Relaxed point defects in Ba2Ta2O7 (Cmcm)

Each is one defect in a periodic cell, named by the atoms that it adds and removes. Nearby atoms may have rearranged, and its site needn't be the most stable one. Unless it was free, the lattice is the bulk crystal's, which may come from another functional.

Hf in place of one Ta atom (Ba16HfO56Ta15, charge +3, atomic moments summing to 1.7 μB), loosely relaxed in r2SCAN:
88
Lattice="8.0839 0 5.882 -8.0839 0 5.882 2.021 -13.6827 0" pbc="T T T"
O 2.017 -13.652 0.009
O 2.009 -7.49 0.955
Ba -0.062 -12.295 1.462
Hf 2.017 -9.633 1.469
O -0.026 -9.47 1.455
Ba 2.013 -4.669 1.482
Ta -0.017 -1.529 1.47
O 2.024 -1.42 1.464
O 2.03 -7.622 2.322
O -2.076 -8.033 2.843
O 2.016 -13.668 2.913
O -2.014 -10.922 2.941
O 0.016 -2.792 2.908
O 4.028 -2.81 2.907
O 2.013 -10.852 3.003
O 0.095 -5.664 3.049
O 3.943 -5.657 3.058
O -4.045 -12.317 4.404
O -0.001 -12.328 4.4
O 4.036 -12.321 4.398
Ta -2.02 -12.14 4.404
Ta 6.062 -12.14 4.411
Ba 0.005 -8.109 4.376
Ba 4.034 -8.119 4.375
Ta -4.053 -4.446 4.393
Ta -0.008 -4.445 4.431
Ta 4.041 -4.431 4.444
O -2.029 -4.216 4.41
O 6.059 -4.209 4.427
Ba -2.028 -1.482 4.4
Ba 2.02 -1.462 4.409
Ba 6.061 -1.477 4.416
Ta 2.019 -12.21 4.475
Ba -4.057 -8.116 4.472
O 2.016 -4.156 4.459
O -0.02 -5.73 5.739
O 4.05 -5.727 5.743
O -6.066 -10.82 5.776
O -4.158 -5.674 5.772
O 8.192 -5.667 5.781
O -2.022 -10.921 5.863
O 2.02 -10.934 5.869
O 6.061 -10.913 5.861
O -4.061 -2.813 5.908
O -0.013 -2.804 5.89
O 4.039 -2.798 5.887
O 8.103 -2.783 5.901
O -4.04 -0.023 5.875
O -0.003 -0.013 5.854
O 4.036 -0.019 5.871
O -1.981 -8.024 6.001
O 2.022 -8.036 5.995
O 6.01 -8.017 6.004
Ba -3.993 -12.303 7.345
Ba -0.001 -12.251 7.346
Ba 4.047 -12.257 7.347
O -4.023 -9.479 7.335
O 0.01 -9.549 7.342
Ta -4.021 -1.542 7.349
O -2.014 -1.391 7.345
O 2.008 -1.402 7.346
O 6.056 -1.392 7.344
O 4.029 -9.552 7.352
Ta -1.987 -9.282 7.354
Ta 2.019 -9.282 7.355
Ta 6.023 -9.273 7.358
Ba -2.064 -5.598 7.355
Ba 2.009 -5.578 7.359
Ba 6.1 -5.588 7.36
Ta 0.001 -1.604 7.353
Ta 4.032 -1.57 7.355
O -1.972 -8.04 8.719
O 2.019 -8.046 8.723
O -2.031 -10.929 8.819
O 2.018 -10.947 8.804
O -0.016 -2.809 8.803
O 4.044 -2.808 8.8
O -4.04 -0.026 8.808
O -0.002 -0.018 8.833
O 4.036 -0.027 8.808
O -0.024 -5.727 8.973
O 4.046 -5.733 8.967
Ta 2.019 -12.205 10.221
O 2.016 -4.152 10.241
O -0.002 -12.322 10.288
Ta 0 -4.445 10.285
Ba 2.02 -1.463 10.291
Ba 0.009 -8.095 10.358

Hf in place of one Ta atom (Ba16HfO56Ta15, atomic moments summing to 0.8 μB), loosely relaxed in r2SCAN:
88
Lattice="8.0839 0 5.882 -8.0839 0 5.882 2.021 -13.6827 0" pbc="T T T"
O 2.023 -13.67 0.002
Ba -0.013 -12.236 1.466
O -0.076 -9.53 1.457
Hf 2.022 -9.374 1.466
Ba 2.026 -5.268 1.469
Ta 0 -1.532 1.467
O 2.023 -1.381 1.466
O 2.022 -7.825 2.68
O -2.063 -7.999 2.817
O 2.022 -13.672 2.928
O 0.009 -2.768 2.92
O 4.037 -2.781 2.918
O -2.036 -10.918 2.953
O 2.02 -10.874 3.006
O -0.003 -5.661 3.053
O 4.049 -5.665 3.055
O -4.04 -12.325 4.408
O 0.003 -12.325 4.405
O 4.043 -12.324 4.401
Ta 2.023 -12.155 4.428
Ta -2.019 -12.138 4.407
Ta 6.065 -12.138 4.407
Ba 0.009 -8.103 4.358
Ba 4.038 -8.105 4.354
Ta -4.037 -4.427 4.413
Ta -0.001 -4.425 4.406
Ta 4.047 -4.427 4.407
O -2.019 -4.164 4.405
O 2.023 -4.163 4.385
O 6.065 -4.164 4.41
Ba -2.022 -1.454 4.406
Ba 2.026 -1.452 4.409
Ba 6.061 -1.454 4.408
Ba -4.048 -8.105 4.463
O 0.014 -5.69 5.733
O 4.033 -5.69 5.736
O -6.057 -10.871 5.804
O -4.031 -5.664 5.765
O 8.081 -5.66 5.772
O -2 -10.915 5.857
O 2.025 -10.934 5.878
O 6.044 -10.915 5.859
O -4.048 -2.778 5.894
O 0.002 -2.787 5.89
O 4.043 -2.783 5.889
O 8.092 -2.766 5.893
O -4.042 -0.008 5.881
O 0.002 -0.017 5.876
O 4.047 -0.009 5.881
O -1.974 -7.994 6.004
O 2.025 -8.021 5.997
O 6.013 -7.993 6.006
O -6.058 -7.819 6.142
Ba -4.025 -12.236 7.348
Ba 0 -12.244 7.348
Ba 4.047 -12.246 7.349
O 0.025 -9.555 7.344
O -3.961 -9.529 7.35
Ta -1.993 -9.251 7.349
Ta 2.023 -9.27 7.35
Ta 6.038 -9.252 7.349
Ta 4.042 -1.552 7.349
Ta -4.038 -1.542 7.349
O -2.017 -1.388 7.348
O 2.022 -1.388 7.347
O 6.064 -1.38 7.348
O 4.023 -9.556 7.352
Ba -2.003 -5.565 7.353
Ba 2.021 -5.591 7.353
Ba 6.048 -5.566 7.354
Ta 0.003 -1.56 7.35
O -1.968 -7.999 8.697
O 2.022 -8.026 8.706
O -2 -10.917 8.835
O 2.023 -10.938 8.814
O 0.003 -2.791 8.804
O 4.044 -2.786 8.804
O -4.042 -0.009 8.814
O 0.001 -0.02 8.817
O 4.048 -0.012 8.813
O 0.012 -5.692 8.973
O 4.028 -5.694 8.969
O 0.003 -12.324 10.293
Ta 2.023 -12.155 10.268
Ta 0 -4.425 10.298
O 2.023 -4.162 10.316
Ba 2.026 -1.452 10.288
Ba 0.009 -8.103 10.351

Hf in place of one Ta atom (Ba16HfO56Ta15, charge +2, atomic moments summing to 0.9 μB), loosely relaxed in r2SCAN:
88
Lattice="8.0839 0 5.882 -8.0839 0 5.882 2.021 -13.6827 0" pbc="T T T"
O 2.023 -13.66 0.015
O 2.021 -7.535 0.801
Ba -0.061 -12.302 1.47
Hf 2.021 -9.633 1.471
O -0.023 -9.463 1.467
Ba 2.03 -4.696 1.473
Ta -0.011 -1.535 1.472
O 2.027 -1.417 1.47
O 2.024 -7.545 2.163
O -2.076 -8.025 2.834
O 2.023 -13.663 2.924
O -2.012 -10.924 2.949
O 0.018 -2.784 2.922
O 4.036 -2.812 2.915
O 2.015 -10.838 3.021
O 0.107 -5.668 3.045
O 3.941 -5.674 3.058
O -4.044 -12.323 4.415
O 0.005 -12.332 4.409
O 4.04 -12.323 4.404
Ta -2.018 -12.144 4.409
Ta 6.065 -12.144 4.413
Ba 0.006 -8.103 4.353
Ba 4.037 -8.102 4.353
Ta -4.045 -4.461 4.387
Ta 0.003 -4.462 4.429
Ta 4.04 -4.461 4.441
O -2.02 -4.225 4.402
O 6.065 -4.222 4.423
Ba -2.037 -1.487 4.404
Ba 2.041 -1.466 4.412
Ba 6.047 -1.487 4.42
Ta 2.022 -12.223 4.48
Ba -4.051 -8.103 4.47
O 2.02 -4.157 4.475
O -0.015 -5.738 5.739
O 4.054 -5.741 5.747
O -6.063 -10.836 5.799
O -4.143 -5.673 5.772
O 8.19 -5.667 5.782
O 2.023 -10.951 5.885
O -2.022 -10.927 5.873
O 6.069 -10.922 5.871
O -4.048 -2.811 5.907
O -0.015 -2.81 5.9
O 4.05 -2.807 5.902
O 8.101 -2.783 5.902
O -4.036 -0.024 5.889
O 0.002 -0.018 5.856
O 4.04 -0.022 5.883
O 2.02 -8.057 5.979
O -1.968 -8.026 5.991
O 6.008 -8.021 5.992
O 0.013 -9.555 7.349
Ba -3.982 -12.304 7.351
Ba -0.012 -12.255 7.352
Ba 4.06 -12.261 7.352
O 4.032 -9.557 7.352
O -4.018 -9.47 7.353
Ta -1.981 -9.27 7.352
Ta 2.022 -9.287 7.351
Ta 6.024 -9.264 7.352
Ba -2.059 -5.59 7.356
Ba 2.019 -5.595 7.353
Ba 6.095 -5.582 7.357
Ta -4.017 -1.551 7.353
Ta 0.004 -1.614 7.354
Ta 4.034 -1.577 7.353
O -2.005 -1.389 7.353
O 2.007 -1.405 7.351
O 6.063 -1.392 7.353
O 2.022 -8.055 8.721
O -1.962 -8.029 8.714
O 2.021 -10.951 8.818
O -2.023 -10.929 8.829
O -0.014 -2.809 8.808
O 4.05 -2.808 8.803
O -4.037 -0.026 8.815
O 0.003 -0.018 8.846
O 4.04 -0.024 8.821
O -0.013 -5.735 8.97
O 4.048 -5.742 8.963
Ta 2.022 -12.221 10.225
O 2.02 -4.155 10.236
O 0.005 -12.33 10.296
Ta 0.003 -4.46 10.281
Ba 2.041 -1.465 10.294
Ba 0.009 -8.1 10.354

Hf in place of one Ta atom (Ba32HfO112Ta31, charge -1), loosely relaxed in r2SCAN:
176
Lattice="8.0839 0 -11.7641 8.0839 0 11.7641 -2.021 -13.6827 5.882" pbc="T T T"
Ta 8.083 -1.544 -10.291
O 8.085 -2.778 -8.838
O 8.084 -0.01 -8.818
O 6.063 -4.168 -7.357
Ta 8.084 -4.431 -7.35
Ba 6.062 -1.455 -7.349
Ba 10.107 -1.454 -7.35
O 8.111 -5.667 -6.005
O 6.064 -10.927 -5.927
O 8.088 -2.778 -5.868
O 4.038 -0.003 -5.878
O 8.085 -0.013 -5.871
O 6.064 -7.917 -5.795
O 8.169 -9.525 -4.41
Hf 6.063 -9.232 -4.412
Ba 6.063 -5.639 -4.411
Ba 10.12 -5.535 -4.411
Ta 8.083 -1.552 -4.41
Ta 12.126 -1.553 -4.41
Ta 4.042 -1.549 -4.41
O 6.063 -1.383 -4.409
O 10.106 -1.385 -4.409
O 10.136 -7.974 -3.071
O 6.064 -7.918 -3.027
O 12.127 -2.787 -2.954
O 6.063 -10.928 -2.9
O 4.037 -2.773 -2.949
O 8.088 -2.773 -2.945
O 4.044 -0.003 -2.945
O 8.085 -0.002 -2.943
O 12.124 -0.01 -2.944
O 4.015 -5.664 -2.817
O 8.109 -5.665 -2.817
O 4.038 -12.315 -1.464
O 8.089 -12.315 -1.464
Ta 6.064 -12.142 -1.463
Ba 4.056 -8.129 -1.508
Ba 8.072 -8.131 -1.51
Ta 4.041 -4.429 -1.472
Ta 8.084 -4.43 -1.471
Ta 12.127 -4.433 -1.459
O 2.013 -4.162 -1.457
O 6.062 -4.167 -1.461
O 10.111 -4.162 -1.456
Ba 2.019 -1.454 -1.469
Ba 6.063 -1.453 -1.468
Ba 10.106 -1.453 -1.467
Ba 14.145 -1.455 -1.469
O 4.038 -5.683 -0.133
O 8.085 -5.684 -0.133
O 12.129 -5.69 -0.123
O 2.021 -10.905 -0.014
O 6.064 -10.914 0.001
O 10.106 -10.908 -0.013
O 4.039 -2.775 0.017
O 8.085 -2.778 0.019
O 12.129 -2.778 0.019
O 8.084 -0.002 0
O 12.126 0 0.001
O 2.025 -7.995 0.133
O 6.064 -8.001 0.132
O 10.102 -7.998 0.132
Ba 4.041 -12.236 1.472
Ba 8.087 -12.238 1.472
O 4.042 -9.521 1.478
O 8.085 -9.522 1.479
O 12.127 -9.523 1.459
Ta 6.063 -9.255 1.464
Ta 10.106 -9.251 1.47
Ta 2.021 -9.249 1.47
Ba 2.019 -5.555 1.471
Ba 6.062 -5.558 1.458
Ba 10.104 -5.558 1.471
Ba 14.146 -5.558 1.484
Ta 4.041 -1.543 1.471
Ta 8.083 -1.545 1.471
Ta 12.126 -1.543 1.473
O 2.022 -1.374 1.472
O 6.063 -1.374 1.47
O 10.104 -1.375 1.472
O 14.146 -1.373 1.473
O 2.018 -7.997 2.81
O 6.063 -7.998 2.804
O 10.11 -7.999 2.809
O 14.147 -8.004 2.81
O 4.044 -2.776 2.926
O 8.081 -2.779 2.925
O 12.125 -2.774 2.928
O 4.042 0.001 2.94
O 8.084 -0.003 2.941
O 2.021 -10.906 2.951
O 6.063 -10.904 2.96
O 10.105 -10.91 2.95
O 0.001 -5.684 3.075
O 4.045 -5.689 3.065
O 8.08 -5.69 3.065
O 12.123 -5.681 3.075
O 0.004 -12.315 4.403
O 4.045 -12.315 4.404
O 8.082 -12.316 4.403
O 12.122 -12.315 4.403
Ta 2.023 -12.134 4.409
Ta 6.064 -12.138 4.409
Ta 10.104 -12.136 4.409
Ba 4.045 -8.145 4.405
Ba 8.082 -8.148 4.404
Ta 4.043 -4.433 4.402
Ta 8.082 -4.433 4.402
Ta 12.125 -4.429 4.415
O 2.027 -4.162 4.401
O 6.062 -4.163 4.402
O 10.097 -4.161 4.401
Ba 6.063 -1.454 4.412
Ba 10.102 -1.453 4.412
Ba -0.013 -8.131 4.451
Ba 12.14 -8.131 4.452
O 4.052 -5.685 5.742
O 8.072 -5.686 5.742
O 12.1 -5.666 5.758
O 2.021 -13.681 5.883
O 2.046 -10.901 5.854
O 6.064 -10.904 5.86
O 10.08 -10.902 5.853
O 4.043 -2.789 5.899
O 8.083 -2.789 5.896
O 12.122 -2.774 5.894
O 4.046 -0.01 5.885
O 8.083 -0.009 5.883
O 2.051 -7.973 6.013
O 6.064 -7.99 6.013
O 10.074 -7.973 6.012
O 12.042 -9.526 7.35
Ba 0.002 -12.214 7.351
Ba 4.047 -12.228 7.351
Ba 8.08 -12.229 7.351
Ba 12.125 -12.214 7.351
O 4.063 -9.532 7.351
O 8.064 -9.532 7.352
Ta 2.029 -9.229 7.352
Ta 6.064 -9.247 7.352
Ta 10.098 -9.23 7.352
Ba 6.062 -5.548 7.353
Ba 10.088 -5.536 7.352
Ta 8.084 -1.556 7.354
O 6.063 -1.387 7.353
O 10.104 -1.385 7.353
O 6.063 -7.992 8.694
O 10.077 -7.975 8.693
O 10.105 -13.681 8.823
O 2.047 -10.903 8.85
O 6.063 -10.906 8.843
O 10.08 -10.903 8.848
O 8.082 -2.792 8.807
O 8.083 -0.019 8.813
O 4.052 -5.684 8.964
O 8.073 -5.685 8.963
O 4.045 -12.317 10.3
O 8.082 -12.316 10.3
Ta 2.023 -12.136 10.294
Ta 6.063 -12.139 10.293
Ta 10.104 -12.134 10.294
Ba 4.045 -8.146 10.301
Ba 8.083 -8.147 10.3
Ta 8.082 -4.434 10.305
O 6.062 -4.163 10.306
O 8.079 -5.692 11.64
O 6.064 -10.905 11.743
O 8.08 -2.782 11.785
O 8.083 -0.01 11.76
O 6.065 -7.998 11.902
Ba 4.041 -12.239 13.23
Ba 8.086 -12.237 13.23
O 8.085 -9.522 13.225
Ta 6.063 -9.257 13.24
O 6.063 -10.918 14.7
Ta 6.063 -12.143 16.167

Ga in place of one Ta atom (Ba16GaO56Ta15, charge -2), loosely relaxed in r2SCAN:
88
Lattice="8.0839 0 5.882 -8.0839 0 5.882 2.021 -13.6827 0" pbc="T T T"
Ba -0.004 -12.253 1.467
O 0.008 -9.518 1.466
Ta 2.029 -9.273 1.467
Ba 2.01 -5.523 1.47
Ta 0.032 -1.562 1.471
O 1.969 -1.378 1.469
O -2.019 -8.014 2.802
O 2.021 -8.01 2.805
O -2.02 -13.67 2.94
O -2.017 -10.906 2.941
O 2.029 -10.909 2.945
O -0.031 -2.796 2.932
O 2.009 -13.678 2.952
O 6.063 -13.643 2.986
O 4.039 -5.705 3.044
O 4.043 -2.806 2.988
O -0.017 -5.701 3.071
Ta 4.042 -4.376 4.32
O -4.047 -12.286 4.404
O 0.007 -12.288 4.405
O 4.037 -12.29 4.412
Ta -2.02 -12.165 4.429
Ta 2.022 -12.153 4.408
Ta 6.063 -12.167 4.388
Ba -4.039 -8.067 4.405
Ba -0.002 -8.145 4.409
Ba 4.044 -8.069 4.415
Ta 0 -4.439 4.413
O -2.004 -4.187 4.443
O 2.004 -4.189 4.384
O 6.081 -4.189 4.377
Ba 2.056 -1.464 4.357
Ba 6.028 -1.464 4.356
Ta -4.042 -4.375 4.506
Ba -2.056 -1.463 4.466
O 4.045 -5.637 5.71
O -2.021 -13.637 5.826
O -4.039 -5.703 5.782
O 0.018 -5.7 5.755
O 8.066 -5.701 5.755
O -4.041 -2.801 5.838
O 2.035 -13.678 5.866
O 6.063 -13.672 5.875
O -6.056 -10.906 5.869
O -2.016 -10.879 5.861
O 2.012 -10.907 5.869
O 6.067 -10.906 5.872
O 0.032 -2.796 5.892
O 4.043 -2.787 5.901
O 8.052 -2.795 5.892
O -6.063 -8.006 6.015
O -2.018 -7.988 6.019
O 2.018 -8.006 6.015
O 6.061 -8.013 6.019
Ba -0.028 -12.284 7.35
Ba 4.048 -12.252 7.35
O -4.037 -9.52 7.35
O -0.003 -9.52 7.349
Ba -4.012 -12.283 7.35
O 4.036 -9.52 7.35
Ta -2.022 -9.259 7.351
Ta 2.018 -9.273 7.35
Ta 6.062 -9.288 7.351
Ba -2.008 -5.506 7.357
Ba 2.062 -5.513 7.351
Ba 6.022 -5.529 7.356
Ga -4.045 -1.595 7.355
Ta -0.031 -1.561 7.352
Ta 4.042 -1.557 7.352
O -1.964 -1.378 7.353
O 2.038 -1.357 7.351
O 6.051 -1.357 7.352
O -2.014 -7.992 8.686
O 2.02 -8.009 8.687
O 2.037 -13.678 8.835
O -2.018 -10.884 8.835
O 2.01 -10.908 8.828
O 0.035 -2.796 8.813
O 4.043 -2.786 8.804
O 0.021 -5.698 8.953
O 4.038 -5.635 8.998
O 0.007 -12.291 10.294
Ta 2.022 -12.153 10.29
Ba -0.001 -8.145 10.296
Ta 0.001 -4.438 10.296
O 2.005 -4.187 10.33
Ba 2.057 -1.463 10.348
O 2.01 -13.677 11.749

Ga in place of one Ta atom (Ba16GaO56Ta15), loosely relaxed in r2SCAN:
88
Lattice="8.0839 0 5.882 -8.0839 0 5.882 2.021 -13.6827 0" pbc="T T T"
O 2.021 -13.656 0.019
O 2.022 -7.783 0.702
Ba -0.024 -12.215 1.469
Ga 2.024 -9.577 1.467
O -0.088 -9.523 1.468
Ba 2.028 -5.044 1.475
Ta -0.005 -1.515 1.471
O 2.024 -1.385 1.469
O 2.022 -7.784 2.249
O -2.12 -8.029 2.844
O 2.021 -13.658 2.919
O 0.018 -2.763 2.92
O 4.028 -2.789 2.914
O -2.048 -10.931 2.954
O 2.022 -10.83 2.981
O 0.023 -5.652 3.04
O 4.021 -5.661 3.045
Ba 0.065 -8.115 4.229
Ba 3.983 -8.12 4.23
O -4.045 -12.318 4.431
O 0.005 -12.32 4.388
O 4.039 -12.318 4.388
Ta -2.02 -12.143 4.408
Ta 2.022 -12.137 4.413
Ta 6.065 -12.142 4.412
Ta -4.039 -4.435 4.413
Ta -0.003 -4.432 4.411
Ta 4.046 -4.437 4.415
O -2.02 -4.177 4.409
O 2.021 -4.154 4.386
O 6.064 -4.175 4.417
Ba -2.023 -1.457 4.409
Ba 6.061 -1.455 4.414
Ba 2.024 -1.448 4.417
Ba -4.103 -8.12 4.594
O 0.016 -5.704 5.725
O 4.027 -5.709 5.729
O -6.061 -10.826 5.833
O -4.062 -5.66 5.781
O 8.11 -5.651 5.79
O -1.99 -10.929 5.861
O 2.022 -10.933 5.868
O 6.037 -10.929 5.863
O -4.057 -2.787 5.907
O -0.002 -2.787 5.896
O 4.042 -2.791 5.894
O 8.1 -2.761 5.901
O -4.036 -0.016 5.882
O 0 -0.005 5.86
O 4.041 -0.02 5.883
O -1.919 -8.026 5.978
O 2.021 -8.034 5.98
O 5.963 -8.026 5.981
O 0.037 -9.585 7.348
O -3.951 -9.523 7.349
Ba -4.017 -12.213 7.352
Ba 0.007 -12.243 7.351
Ba 4.04 -12.246 7.351
O 4.007 -9.585 7.351
Ta -1.99 -9.263 7.35
Ta 2.023 -9.27 7.352
Ta 6.037 -9.264 7.352
Ba -2.009 -5.622 7.355
Ba 2.02 -5.63 7.354
Ba 6.049 -5.622 7.357
Ta 0.002 -1.561 7.353
Ta 4.041 -1.554 7.352
Ta -4.035 -1.534 7.353
O -2.013 -1.384 7.352
O 2.016 -1.387 7.351
O 6.06 -1.378 7.352
O -1.916 -8.029 8.724
O 2.022 -8.037 8.726
O -1.993 -10.93 8.838
O 2.022 -10.938 8.829
O -0.001 -2.789 8.807
O 4.043 -2.792 8.808
O -4.038 -0.017 8.818
O 0.001 -0.008 8.84
O 4.041 -0.022 8.818
O 0.015 -5.704 8.986
O 4.021 -5.709 8.982
O 0.005 -12.32 10.313
Ta 2.022 -12.137 10.289
Ta -0.003 -4.431 10.3
O 2.021 -4.154 10.323
Ba 2.025 -1.448 10.29
Ba 0.063 -8.113 10.477

Ga in place of one Ta atom (Ba16GaO56Ta15, charge +2), loosely relaxed in r2SCAN:
88
Lattice="8.0839 0 5.882 -8.0839 0 5.882 2.021 -13.6827 0" pbc="T T T"
O -0.093 -9.474 1.446
Ba -0.117 -12.295 1.474
Ga 1.733 -9.779 1.482
O 2.215 -7.957 1.465
Ba 2.008 -4.697 1.48
Ta -0.047 -1.514 1.475
O 1.988 -1.378 1.472
O -2.074 -7.999 2.821
O 1.974 -13.656 2.928
O -0.012 -2.786 2.909
O 3.987 -2.787 2.912
O -2.046 -10.905 2.971
O 1.945 -10.831 2.991
O 0.119 -5.682 3.054
O 3.889 -5.647 3.071
Ba 0.022 -8.102 4.311
Ba 4.032 -8.059 4.27
O -4.075 -12.302 4.429
O -0.034 -12.305 4.43
O 4.006 -12.303 4.37
Ta 1.986 -12.164 4.443
Ta -2.055 -12.124 4.43
Ta 6.024 -12.137 4.414
Ba -4.056 -8.127 4.431
Ta -4.084 -4.453 4.392
Ta -0.024 -4.455 4.429
O -2.05 -4.226 4.396
O 6.037 -4.2 4.437
Ba -2.061 -1.477 4.412
Ba 6.026 -1.459 4.417
Ba 1.993 -1.447 4.411
Ta 4.009 -4.423 4.452
O 1.984 -4.138 4.489
O -0.051 -5.741 5.734
O 6.025 -13.668 5.849
O -6.073 -10.801 5.838
O -4.211 -5.683 5.758
O 4.03 -5.705 5.755
O 8.197 -5.649 5.788
O 1.994 -13.681 5.852
O 10.06 -13.638 5.908
O -2.079 -10.919 5.908
O 2.035 -10.931 5.879
O 6.009 -10.902 5.854
O -4.093 -2.799 5.914
O -0.044 -2.797 5.908
O 4.015 -2.771 5.893
O 8.079 -2.765 5.909
O -4.072 -0.01 5.881
O -1.978 -8.1 6.012
O 2.048 -8.046 5.96
O 5.97 -8.012 5.978
O -4.412 -7.999 7.196
O 0.078 -9.601 7.288
Ta 2.084 -9.27 7.335
Ta 6.016 -9.248 7.342
Ba 1.983 -5.569 7.35
O 6.025 -1.375 7.348
Ba -4.061 -12.251 7.351
Ba 0 -12.288 7.355
Ba 4.027 -12.259 7.361
O 4.029 -9.552 7.403
Ta -1.793 -9.313 7.396
Ba -2.105 -5.658 7.353
Ba 6.077 -5.552 7.364
Ta -0.029 -1.583 7.352
Ta 4.001 -1.564 7.366
Ta -4.058 -1.526 7.354
O -2.041 -1.378 7.351
O 1.981 -1.381 7.352
O -4.047 -9.388 7.546
O -1.838 -8.06 8.743
O 1.981 -8.034 8.698
O -2.07 -10.917 8.783
O 2.008 -10.917 8.829
O -0.04 -2.78 8.813
O 4.02 -2.796 8.798
O -4.062 -0.003 8.804
O 4.01 -0.009 8.812
O 1.989 -13.667 8.861
O -0.042 -5.707 8.98
O 4.015 -5.727 8.957
O 1.991 -4.131 10.231
O -0.032 -12.278 10.296
Ta 1.987 -12.149 10.265
Ta -0.025 -4.427 10.282
Ba 1.996 -1.439 10.3
Ba 0.087 -8.046 10.502

Ga in place of one Ta atom (Ba16GaO56Ta15, charge +4), loosely relaxed in r2SCAN:
88
Lattice="8.0839 0 5.882 -8.0839 0 5.882 2.021 -13.6827 0" pbc="T T T"
O 2.01 -13.663 0.028
Ga 1.711 -9.583 1.179
O -0.058 -9.45 1.42
Ba 2.052 -4.611 1.443
Ba -0.047 -12.273 1.474
Ta -0.015 -1.525 1.47
O 2.024 -1.387 1.477
O 2.045 -7.296 1.891
O 2.91 -9.923 2.574
O -2.017 -7.966 2.769
O 0.017 -2.768 2.928
O 4.036 -2.777 2.927
O -2.004 -13.655 2.983
O 1.998 -13.654 2.966
O -1.996 -10.876 3.004
O 0.141 -5.631 2.997
O 3.972 -5.624 3.03
O 1.816 -10.829 3.065
Ba 0.125 -8.101 4.185
Ba 4.017 -8.009 4.321
O -4.029 -12.324 4.425
O 4.021 -12.285 4.379
Ta -2.02 -12.142 4.407
Ta 6.073 -12.131 4.408
Ba -3.991 -8.055 4.38
Ta -4.042 -4.435 4.373
Ta 0.012 -4.45 4.413
Ta 4.044 -4.411 4.432
O -2.008 -4.22 4.39
Ba -2.027 -1.495 4.41
Ba 2.042 -1.469 4.405
Ba 6.068 -1.468 4.424
O 0.018 -12.272 4.46
O 6.072 -4.209 4.456
O 2.031 -4.143 4.456
Ta 2.038 -12.28 4.566
O 0.001 -5.77 5.683
O -4.139 -5.667 5.739
O 4.039 -5.696 5.737
O 6.061 -10.894 5.848
O -6.018 -10.846 5.807
O 8.237 -5.686 5.759
O 6.051 -13.662 5.865
O 2.075 -10.97 5.943
O -1.914 -8.181 5.938
O 6.011 -7.991 5.945
O -4.055 -2.795 5.913
O 0.01 -2.829 5.92
O 4.053 -2.78 5.905
O 8.102 -2.797 5.927
O -4.014 -0.005 5.911
O 0.019 -0.037 5.88
O -2.126 -10.925 5.963
O 2.036 -8.066 5.977
O -5.858 -7.842 6.514
Ta -1.676 -9.411 7.299
Ta 2.17 -9.285 7.342
Ta 6.06 -9.225 7.3
Ba -2.058 -5.698 7.289
Ba 2.004 -5.573 7.339
Ba 6.122 -5.52 7.32
Ba -4.073 -12.276 7.374
Ba 0.044 -12.33 7.391
Ba 4.098 -12.261 7.384
O 0.145 -9.593 7.387
O 4.095 -9.543 7.373
Ta 0.016 -1.639 7.38
Ta 4.043 -1.568 7.352
Ta -4.017 -1.527 7.352
O -1.994 -1.395 7.36
O 2.022 -1.384 7.369
O 6.055 -1.362 7.355
O -2.052 -8.156 8.612
O 2.058 -8.038 8.697
O -2.056 -10.926 8.762
O 2.066 -10.932 8.824
O 0.001 -2.811 8.836
O 4.059 -2.769 8.813
O -4.03 -0.006 8.823
O 4.063 -5.694 8.924
O 0.007 -0.009 8.858
O -0.047 -5.722 8.956
Ta 2.039 -12.182 10.237
O 2.025 -4.147 10.221
O -0.002 -12.283 10.282
Ba 0.013 -8.044 10.299
Ta 0.013 -4.451 10.283
Ba 2.033 -1.454 10.31
